Relaxed structures from a DFT study of Hf on Rh's site at the intrinsic stacking fault on (111) in Rh (Fm-3m)

They can include metastable forms and reference structures, such as a clean host or a free molecule. Learned potentials proposed many of the starting structures, and made any amorphous part.

A guest at one site (HfRh131), relaxed in r2SCAN:
132
Lattice="8.0634 -4.6554 0 0 9.3109 0 0 0 24.1441" pbc="T T T"
Rh 5.375 -3.103 2.186
Rh 1.344 -0.776 2.188
Rh 4.034 -0.777 2.191
Rh 6.719 -0.775 2.186
Rh 0 1.552 2.188
Rh 2.688 1.552 2.188
Rh 5.377 1.552 2.186
Rh 1.344 3.882 2.191
Rh 4.033 3.88 2.186
Rh 6.717 3.878 2.191
Rh 0 6.206 2.186
Rh 2.688 6.206 2.186
Rh 6.721 -3.88 4.376
Rh 2.687 -1.55 4.376
Rh 5.375 -1.551 4.38
Rh 1.344 0.776 4.387
Rh 4.03 0.775 4.376
Rh 6.72 0.776 4.38
Rh 0.001 3.102 4.376
Rh 2.687 3.102 4.376
Rh 5.376 3.104 4.38
Rh 1.344 5.431 4.38
Rh 4.032 5.431 4.38
Rh 0 7.761 4.376
Rh 6.701 -2.317 6.548
Rh 4.051 2.339 6.548
Rh 1.344 6.961 6.548
Rh 0.001 0 6.58
Rh 2.687 0 6.58
Rh 5.371 0.004 6.578
Rh 8.062 -0.006 6.578
Rh 1.344 2.327 6.58
Rh 6.725 2.329 6.578
Rh 2.689 4.65 6.578
Rh 5.38 4.66 6.578
Rh 4.026 6.985 6.578
Rh 5.375 -3.101 8.767
Rh 8.056 -3.099 8.763
Rh 4.025 -0.772 8.774
Rh 6.717 -0.777 8.767
Rh 2.696 1.556 8.763
Rh 5.376 1.555 8.767
Rh 1.344 3.872 8.774
Rh 4.035 3.879 8.767
Rh 6.726 3.883 8.774
Rh 0.002 6.205 8.767
Rh 2.685 6.205 8.767
Rh 1.344 8.526 8.763
Rh 5.377 -1.553 10.965
Rh 8.054 -1.529 10.964
Hf 1.344 0.776 11.008
Rh 4.056 0.773 10.964
Rh 6.72 0.776 10.965
Rh 2.697 3.127 10.964
Rh 5.374 3.103 10.965
Rh 8.048 3.084 10.964
Rh 1.344 5.433 10.965
Rh 4.032 5.431 10.965
Rh 6.695 5.428 10.964
Rh 2.703 7.739 10.964
Rh 8.027 -3.083 13.192
Rh 4.028 -0.774 13.179
Rh 6.719 -0.771 13.183
Rh 5.381 1.55 13.183
Rh 8.059 1.549 13.183
Rh 2.724 1.573 13.192
Rh 1.344 3.875 13.179
Rh 4.032 3.885 13.183
Rh 6.723 3.882 13.179
Rh 2.692 6.204 13.183
Rh 5.371 6.205 13.183
Rh 1.344 8.493 13.192
Rh 2.695 -1.55 15.38
Rh 5.378 -1.553 15.373
Rh 1.344 0.776 15.363
Rh 4.034 0.769 15.38
Rh 6.72 0.776 15.377
Rh 0.005 3.109 15.38
Rh 2.683 3.109 15.38
Rh 5.373 3.102 15.373
Rh 8.056 3.105 15.38
Rh 1.344 5.435 15.373
Rh 4.032 5.431 15.377
Rh 6.718 5.424 15.38
Rh 4.033 -2.328 17.565
Rh 6.719 -2.327 17.565
Rh 0.001 0.001 17.562
Rh 2.687 0.001 17.562
Rh 5.377 -0.001 17.565
Rh 1.344 2.326 17.562
Rh 4.033 2.328 17.565
Rh 6.718 2.327 17.565
Rh 0 4.657 17.565
Rh 2.687 4.657 17.565
Rh 5.374 4.654 17.565
Rh 1.344 6.982 17.565
Rh 5.375 -3.104 19.758
Rh 1.344 -0.775 19.758
Rh 4.031 -0.776 19.758
Rh 6.719 -0.776 19.758
Rh 0 1.552 19.758
Rh 2.687 1.552 19.758
Rh 5.376 1.552 19.758
Rh 1.344 3.879 19.758
Rh 4.032 3.88 19.758
Rh 6.72 3.88 19.758
Rh 0 6.207 19.758
Rh 2.688 6.207 19.758
Rh 6.719 -3.879 21.95
Rh 2.688 -1.552 21.95
Rh 1.344 0.776 21.948
Rh 4.032 0.776 21.95
Rh 6.72 0.776 21.949
Rh 0 3.104 21.95
Rh 2.688 3.104 21.95
Rh 4.032 5.431 21.949
Rh 0 7.759 21.95
Rh 5.375 -1.552 21.95
Rh 5.376 3.104 21.95
Rh 1.344 5.431 21.95
Rh 4.032 -2.327 24.141
Rh 6.72 -2.328 24.14
Rh 0.001 0.001 24.14
Rh 2.687 0.001 24.14
Rh 5.375 0 24.141
Rh 1.344 2.327 24.14
Rh 4.031 2.328 24.14
Rh 6.72 2.328 24.141
Rh 0 4.655 24.141
Rh 2.687 4.655 24.141
Rh 5.376 4.655 24.141
Rh 1.344 6.983 24.14

A guest at one site (HfRh131), relaxed in r2SCAN:
132
Lattice="8.0634 -4.6554 0 0 9.3109 0 0 0 24.1441" pbc="T T T"
Rh 5.376 -3.104 2.186
Rh 1.344 -0.775 2.181
Rh 4.032 -0.775 2.181
Rh 6.719 -0.776 2.186
Rh 0 1.551 2.181
Rh 2.688 1.552 2.189
Rh 5.375 1.551 2.181
Rh 1.345 3.879 2.181
Rh 4.031 3.879 2.181
Rh 6.72 3.88 2.186
Rh 0 6.207 2.186
Rh 2.688 6.207 2.186
Rh 6.724 -3.875 4.382
Rh 5.37 -1.55 4.382
Rh 8.048 -1.543 4.352
Rh 1.345 0.776 4.378
Rh 4.031 0.776 4.378
Rh 6.715 0.78 4.382
Rh 2.688 3.103 4.378
Rh 5.392 3.113 4.352
Rh 1.342 5.425 4.382
Rh 4.033 5.425 4.382
Rh 2.688 7.741 4.352
Rh 0.006 7.761 4.382
Rh 6.716 -2.324 6.577
Rh 0.006 0.003 6.585
Rh 2.688 -0.014 6.558
Rh 5.37 0.003 6.585
Rh 8.058 0.001 6.577
Rh 1.332 2.335 6.558
Rh 4.044 2.335 6.558
Rh 6.723 2.332 6.577
Rh 2.688 4.649 6.585
Rh 5.381 4.657 6.577
Rh 1.345 6.978 6.577
Rh 4.03 6.978 6.577
Rh 5.376 -3.104 8.775
Rh 8.048 -3.102 8.776
Rh 4.038 -0.79 8.776
Rh 6.72 -0.776 8.775
Hf 2.688 1.552 8.807
Rh 5.391 1.553 8.776
Rh 1.335 3.892 8.776
Rh 4.041 3.892 8.776
Rh 6.719 3.879 8.775
Rh 0 6.207 8.775
Rh 2.688 6.208 8.775
Rh 1.337 8.521 8.776
Rh 5.377 -1.557 10.97
Rh 2.688 -1.545 10.968
Rh 1.313 0.758 10.997
Rh 4.062 0.758 10.997
Rh 6.724 0.777 10.97
Rh 0.006 3.1 10.968
Rh 2.688 3.139 10.997
Rh 5.37 3.1 10.968
Rh 8.062 3.099 10.97
Rh 1.341 5.435 10.97
Rh 4.035 5.435 10.97
Rh 6.715 5.432 10.97
Rh 5.376 -3.104 13.184
Rh 8.056 -3.098 13.192
Rh 4.03 -0.785 13.192
Rh 6.717 -0.775 13.182
Rh 2.688 1.552 13.178
Rh 5.383 1.557 13.192
Rh 1.335 3.883 13.192
Rh 4.04 3.883 13.192
Rh 6.722 3.881 13.182
Rh 0 6.207 13.184
Rh 2.688 6.205 13.182
Rh 1.345 8.526 13.192
Rh 6.72 -3.878 15.371
Rh 5.374 -1.552 15.371
Rh 8.062 -1.551 15.379
Rh 1.345 0.776 15.37
Rh 4.031 0.776 15.37
Rh 6.719 0.777 15.371
Rh 2.688 3.103 15.37
Rh 5.377 3.104 15.379
Rh 1.343 5.43 15.371
Rh 4.032 5.43 15.371
Rh 0.001 7.759 15.371
Rh 2.688 7.757 15.379
Rh 4.032 -2.327 17.562
Rh 6.72 -2.328 17.562
Rh 0 0 17.56
Rh 2.688 0 17.561
Rh 5.375 0 17.56
Rh 1.344 2.328 17.561
Rh 4.031 2.328 17.561
Rh 6.719 2.327 17.562
Rh 0.001 4.656 17.562
Rh 2.688 4.655 17.56
Rh 5.375 4.656 17.562
Rh 1.344 6.984 17.562
Rh 5.376 -3.104 19.755
Rh 1.344 -0.776 19.755
Rh 4.031 -0.776 19.755
Rh 6.719 -0.776 19.756
Rh 0 1.552 19.755
Rh 2.688 1.552 19.754
Rh 5.376 1.552 19.755
Rh 1.344 3.879 19.755
Rh 4.032 3.879 19.755
Rh 6.72 3.88 19.756
Rh 0 6.207 19.755
Rh 2.688 6.207 19.756
Rh 6.72 -3.879 21.947
Rh 2.688 -1.551 21.947
Rh 5.375 -1.552 21.947
Rh 1.344 0.776 21.945
Rh 4.031 0.776 21.945
Rh 6.719 0.776 21.947
Rh 0 3.103 21.947
Rh 2.688 3.103 21.945
Rh 5.375 3.103 21.947
Rh 1.344 5.431 21.947
Rh 4.032 5.431 21.947
Rh 0 7.759 21.947
Rh 4.032 -2.328 24.137
Rh 6.719 -2.327 24.137
Rh 2.688 0.001 24.137
Rh 5.377 -0.001 24.14
Rh 1.344 2.327 24.137
Rh 4.031 2.327 24.137
Rh 6.72 2.328 24.137
Rh -0.001 4.656 24.137
Rh 2.688 4.657 24.14
Rh 5.376 4.656 24.137
Rh 8.062 4.655 24.14
Rh 1.344 6.982 24.137

A guest at one site (HfRh131), relaxed in r2SCAN:
132
Lattice="8.0634 -4.6554 0 0 9.3109 0 0 0 24.1441" pbc="T T T"
Rh 5.358 -3.093 2.156
Rh 1.343 -0.776 2.182
Rh 4.027 -0.771 2.187
Rh 6.717 -0.782 2.187
Rh 0 1.551 2.182
Rh 2.706 1.562 2.156
Rh 5.382 1.553 2.187
Rh 1.346 3.873 2.187
Rh 4.036 3.885 2.187
Rh 6.72 3.88 2.182
Rh 0 6.187 2.156
Rh 2.681 6.208 2.187
Rh 6.706 -3.872 4.357
Rh 5.371 -1.551 4.38
Rh 2.682 -1.549 4.387
Rh 1.357 0.784 4.357
Rh 4.035 0.779 4.38
Rh 6.721 0.771 4.38
Rh 0 3.097 4.387
Rh 2.692 3.105 4.38
Rh 5.381 3.107 4.387
Rh 1.342 5.427 4.38
Rh 4.029 5.435 4.38
Rh 0 7.744 4.357
Rh 4.031 -2.327 6.584
Rh 6.71 -2.312 6.585
Hf 0 0 6.578
Rh 2.706 0 6.585
Rh 5.376 0 6.584
Rh 1.353 2.343 6.585
Rh 4.032 2.328 6.584
Rh 6.711 2.312 6.585
Rh 0 4.655 6.584
Rh 2.688 4.655 6.584
Rh 5.358 4.656 6.585
Rh 1.352 6.967 6.585
Rh 5.38 -3.106 8.775
Rh 1.351 -0.78 8.805
Rh 4.034 -0.78 8.782
Rh 6.722 -0.771 8.782
Rh 2.683 1.549 8.775
Rh 0 1.56 8.805
Rh 5.371 1.552 8.782
Rh 1.342 3.884 8.782
Rh 4.029 3.875 8.782
Rh 6.712 3.875 8.805
Rh 0 6.212 8.775
Rh 2.693 6.207 8.782
Rh 6.718 -3.879 10.978
Rh 2.705 -1.562 11.005
Rh 5.381 -1.552 10.969
Rh 1.346 0.777 10.978
Rh 4.029 0.771 10.969
Rh 6.717 0.781 10.969
Rh 0 3.123 11.005
Rh 2.682 3.103 10.969
Rh 5.359 3.094 11.005
Rh 1.346 5.436 10.969
Rh 4.035 5.427 10.969
Rh 0 7.757 10.978
Rh 5.372 -3.102 13.184
Rh 1.345 -0.777 13.182
Rh 4.033 -0.775 13.186
Rh 6.719 -0.775 13.186
Rh 0 1.554 13.182
Rh 2.691 1.554 13.184
Rh 5.376 1.551 13.186
Rh 1.345 3.88 13.186
Rh 4.031 3.88 13.186
Rh 6.718 3.879 13.182
Rh 0 6.204 13.184
Rh 2.688 6.206 13.186
Rh 6.72 -3.88 15.368
Rh 2.689 -1.552 15.372
Rh 5.377 -1.552 15.37
Rh 1.343 0.776 15.368
Rh 4.031 0.775 15.37
Rh 6.719 0.777 15.37
Rh 0 3.105 15.372
Rh 2.687 3.104 15.37
Rh 5.375 3.103 15.372
Rh 1.344 5.432 15.37
Rh 4.032 5.43 15.37
Rh 0 7.76 15.368
Rh 4.031 -2.328 17.56
Rh 6.719 -2.329 17.559
Rh 0 0 17.556
Rh 2.687 0.001 17.559
Rh 5.376 0 17.557
Rh 1.344 2.327 17.559
Rh 4.032 2.328 17.56
Rh 6.72 2.328 17.559
Rh 0 4.655 17.56
Rh 2.688 4.655 17.557
Rh 5.376 4.656 17.559
Rh 1.343 6.983 17.559
Rh 5.376 -3.104 19.752
Rh 1.343 -0.776 19.751
Rh 4.032 -0.776 19.753
Rh 6.719 -0.776 19.753
Rh 0 1.551 19.751
Rh 2.688 1.552 19.752
Rh 5.376 1.552 19.753
Rh 1.344 3.879 19.753
Rh 4.032 3.88 19.753
Rh 6.72 3.88 19.751
Rh 0 6.207 19.752
Rh 2.688 6.207 19.753
Rh 6.72 -3.88 21.943
Rh 2.689 -1.552 21.946
Rh 5.375 -1.551 21.942
Rh 1.343 0.775 21.943
Rh 4.033 0.776 21.942
Rh 6.72 0.775 21.942
Rh 0 3.105 21.946
Rh 2.689 3.104 21.942
Rh 5.375 3.103 21.946
Rh 1.344 5.43 21.942
Rh 4.031 5.432 21.942
Rh 0 7.76 21.943
Rh 4.031 -2.327 24.136
Rh 6.72 -2.328 24.13
Rh 0 0 24.14
Rh 2.687 0 24.13
Rh 5.376 0 24.136
Rh 1.343 2.328 24.13
Rh 4.033 2.328 24.136
Rh 6.719 2.328 24.13
Rh 0 4.654 24.136
Rh 2.688 4.655 24.136
Rh 5.376 4.655 24.13
Rh 1.344 6.984 24.13

A guest at one site (HfRh131), relaxed in r2SCAN:
132
Lattice="8.0634 -4.6554 0 0 9.3109 0 0 0 24.1441" pbc="T T T"
Rh 0.006 0.003 -0.001
Rh 5.37 0.003 -0.001
Rh 2.688 4.649 -0.001
Rh 5.376 -3.104 2.192
Rh 8.046 -3.103 2.192
Rh 4.04 -0.791 2.192
Rh 6.72 -0.776 2.192
Hf 2.688 1.552 2.193
Rh 5.393 1.552 2.192
Rh 1.335 3.895 2.192
Rh 4.041 3.895 2.192
Rh 6.719 3.879 2.192
Rh 0 6.207 2.192
Rh 2.688 6.207 2.192
Rh 1.335 8.52 2.192
Rh 5.381 -1.553 4.394
Rh 2.688 -1.545 4.386
Rh 1.331 0.769 4.417
Rh 4.045 0.769 4.417
Rh 6.723 0.772 4.394
Rh 0.006 3.1 4.386
Rh 2.688 3.118 4.417
Rh 5.37 3.1 4.386
Rh 8.058 3.103 4.394
Rh 1.346 5.437 4.394
Rh 4.03 5.437 4.394
Rh 6.716 5.427 4.394
Rh 4.034 -2.321 6.59
Rh 6.725 -2.333 6.59
Rh 2.688 0 6.595
Rh 5.393 -0.01 6.621
Rh 1.344 2.328 6.595
Rh 4.032 2.328 6.595
Rh 6.715 2.322 6.59
Rh 8.046 4.646 6.621
Rh 0.007 4.654 6.59
Rh 2.688 4.675 6.621
Rh 5.369 4.654 6.59
Rh 1.342 6.99 6.59
Rh 5.376 -3.104 8.783
Rh 1.345 -0.776 8.789
Rh 4.031 -0.776 8.789
Rh 6.722 -0.777 8.784
Rh 0 1.553 8.789
Rh 2.688 1.552 8.779
Rh 5.375 1.553 8.789
Rh 1.343 3.879 8.789
Rh 4.032 3.879 8.789
Rh 6.717 3.878 8.784
Rh 0 6.207 8.783
Rh 2.688 6.21 8.784
Rh 6.719 -3.88 10.972
Rh 2.688 -1.552 10.967
Rh 5.376 -1.552 10.972
Rh 1.344 0.776 10.97
Rh 4.031 0.776 10.97
Rh 6.72 0.776 10.972
Rh 0 3.104 10.967
Rh 2.688 3.103 10.97
Rh 5.376 3.104 10.967
Rh 1.344 5.432 10.972
Rh 4.032 5.432 10.972
Rh 0 7.759 10.972
Rh 5.376 -3.104 13.175
Rh 1.344 -0.776 13.177
Rh 4.032 -0.776 13.177
Rh 6.719 -0.776 13.179
Rh 0 1.552 13.177
Rh 2.688 1.552 13.173
Rh 5.376 1.552 13.177
Rh 1.344 3.88 13.177
Rh 4.032 3.88 13.177
Rh 6.72 3.88 13.179
Rh 0 6.207 13.175
Rh 2.688 6.207 13.179
Rh 6.72 -3.88 15.364
Rh 2.688 -1.552 15.362
Rh 5.376 -1.552 15.364
Rh 1.345 0.776 15.361
Rh 4.031 0.776 15.361
Rh 6.72 0.776 15.364
Rh 0 3.104 15.362
Rh 2.688 3.103 15.361
Rh 5.376 3.104 15.362
Rh 1.344 5.431 15.364
Rh 4.032 5.431 15.364
Rh 0 7.759 15.364
Rh 4.031 -2.328 17.55
Rh 6.719 -2.327 17.55
Rh 0 0 17.554
Rh 2.688 0 17.551
Rh 5.376 0 17.554
Rh 1.344 2.328 17.551
Rh 4.032 2.328 17.551
Rh 6.72 2.328 17.55
Rh -0.001 4.656 17.55
Rh 2.688 4.656 17.554
Rh 5.376 4.656 17.55
Rh 1.344 6.982 17.55
Rh 5.376 -3.104 19.746
Rh 1.344 -0.776 19.742
Rh 4.032 -0.776 19.742
Rh 6.718 -0.775 19.747
Rh 0 1.552 19.742
Rh 5.375 1.552 19.742
Rh 1.344 3.879 19.742
Rh 4.031 3.879 19.742
Rh 6.721 3.881 19.747
Rh 0 6.207 19.746
Rh 2.688 6.205 19.747
Rh 2.688 1.552 19.751
Rh 6.725 -3.875 21.943
Rh 5.369 -1.55 21.943
Rh 8.046 -1.542 21.912
Rh 1.345 0.776 21.938
Rh 4.031 0.776 21.938
Rh 6.714 0.781 21.943
Rh 2.688 3.103 21.938
Rh 5.393 3.114 21.912
Rh 1.342 5.425 21.943
Rh 4.033 5.425 21.943
Rh 2.688 7.739 21.912
Rh 0.007 7.761 21.943
Rh 6.716 -2.324 24.135
Rh 2.688 -0.015 24.114
Rh 8.059 0.001 24.135
Rh 1.331 2.335 24.114
Rh 4.044 2.335 24.114
Rh 6.723 2.332 24.135
Rh 5.381 4.656 24.135
Rh 1.346 6.979 24.135
Rh 4.03 6.979 24.135

A guest at one site (HfRh131), relaxed in r2SCAN:
132
Lattice="8.0634 -4.6554 0 0 9.3109 0 0 0 24.1441" pbc="T T T"
Rh 4.032 -2.328 -0.002
Rh 6.711 -2.312 -0.002
Hf 0 0 -0.002
Rh 2.706 0 -0.002
Rh 5.376 0 -0.002
Rh 1.353 2.343 -0.002
Rh 4.032 2.328 -0.002
Rh 6.711 2.312 -0.002
Rh 0 4.655 -0.002
Rh 2.688 4.655 -0.002
Rh 5.358 4.655 -0.002
Rh 1.353 6.968 -0.002
Rh 5.381 -3.107 2.191
Rh 1.356 -0.783 2.221
Rh 4.035 -0.78 2.199
Rh 6.722 -0.772 2.199
Rh 2.682 1.549 2.191
Rh 0 1.566 2.221
Rh 5.371 1.551 2.199
Rh 1.342 3.884 2.199
Rh 4.029 3.876 2.199
Rh 6.707 3.873 2.221
Rh 0 6.214 2.191
Rh 2.693 6.207 2.199
Rh 6.72 -3.88 4.398
Rh 2.707 -1.563 4.424
Rh 5.383 -1.554 4.392
Rh 1.344 0.776 4.398
Rh 4.027 0.771 4.392
Rh 6.718 0.783 4.392
Rh 0 3.125 4.424
Rh 2.681 3.102 4.392
Rh 5.357 3.093 4.424
Rh 1.346 5.438 4.392
Rh 4.037 5.426 4.392
Rh 0 7.759 4.398
Rh 4.032 -2.328 6.591
Rh 6.72 -2.328 6.596
Rh 0 0 6.587
Rh 2.687 0 6.596
Rh 5.376 0 6.591
Rh 1.344 2.327 6.596
Rh 4.031 2.327 6.591
Rh 6.72 2.328 6.596
Rh 0 4.656 6.591
Rh 2.688 4.655 6.591
Rh 5.376 4.655 6.596
Rh 1.344 6.984 6.596
Rh 5.374 -3.103 8.778
Rh 1.343 -0.775 8.782
Rh 4.033 -0.776 8.783
Rh 6.719 -0.775 8.783
Rh 0 1.551 8.782
Rh 2.69 1.553 8.778
Rh 5.375 1.551 8.783
Rh 1.344 3.881 8.783
Rh 4.031 3.879 8.783
Rh 6.72 3.88 8.782
Rh 0 6.205 8.778
Rh 2.689 6.207 8.783
Rh 6.72 -3.88 10.968
Rh 2.687 -1.551 10.968
Rh 5.376 -1.552 10.967
Rh 1.343 0.775 10.968
Rh 4.031 0.776 10.967
Rh 6.72 0.776 10.967
Rh 0 3.103 10.968
Rh 2.688 3.103 10.967
Rh 5.376 3.104 10.968
Rh 1.344 5.432 10.967
Rh 4.032 5.431 10.967
Rh 0 7.76 10.968
Rh 5.376 -3.104 13.173
Rh 1.343 -0.775 13.173
Rh 4.031 -0.776 13.174
Rh 6.72 -0.776 13.174
Rh 0 1.551 13.173
Rh 2.687 1.551 13.173
Rh 5.376 1.552 13.174
Rh 1.344 3.879 13.174
Rh 4.032 3.88 13.174
Rh 6.72 3.88 13.173
Rh 0 6.208 13.173
Rh 2.688 6.207 13.174
Rh 6.72 -3.88 15.359
Rh 2.69 -1.553 15.363
Rh 5.375 -1.551 15.358
Rh 1.343 0.776 15.359
Rh 4.033 0.776 15.358
Rh 6.719 0.775 15.358
Rh 0 3.106 15.363
Rh 2.689 3.104 15.358
Rh 5.374 3.103 15.363
Rh 1.344 5.43 15.358
Rh 4.031 5.432 15.358
Rh 0 7.76 15.359
Rh 4.031 -2.327 17.55
Rh 6.72 -2.328 17.545
Rh 2.687 0 17.545
Rh 5.376 0 17.55
Rh 1.344 2.327 17.545
Rh 4.032 2.328 17.55
Rh 6.72 2.328 17.545
Rh 0 4.655 17.55
Rh 2.688 4.655 17.55
Rh 5.376 4.655 17.545
Rh 1.344 6.984 17.545
Rh 0 0 17.554
Rh 5.357 -3.093 19.717
Rh 1.344 -0.776 19.743
Rh 4.027 -0.771 19.749
Rh 6.718 -0.783 19.749
Rh 0 1.552 19.743
Rh 2.707 1.563 19.717
Rh 5.383 1.554 19.749
Rh 1.346 3.873 19.749
Rh 4.037 3.885 19.749
Rh 6.72 3.88 19.743
Rh 0 6.185 19.717
Rh 2.681 6.209 19.749
Rh 6.707 -3.873 21.92
Rh 5.371 -1.551 21.942
Rh 2.682 -1.549 21.949
Rh 1.356 0.783 21.92
Rh 4.035 0.78 21.942
Rh 6.722 0.772 21.942
Rh 0 3.097 21.949
Rh 2.693 3.104 21.942
Rh 5.381 3.107 21.949
Rh 1.342 5.427 21.942
Rh 4.029 5.435 21.942
Rh 0 7.745 21.92
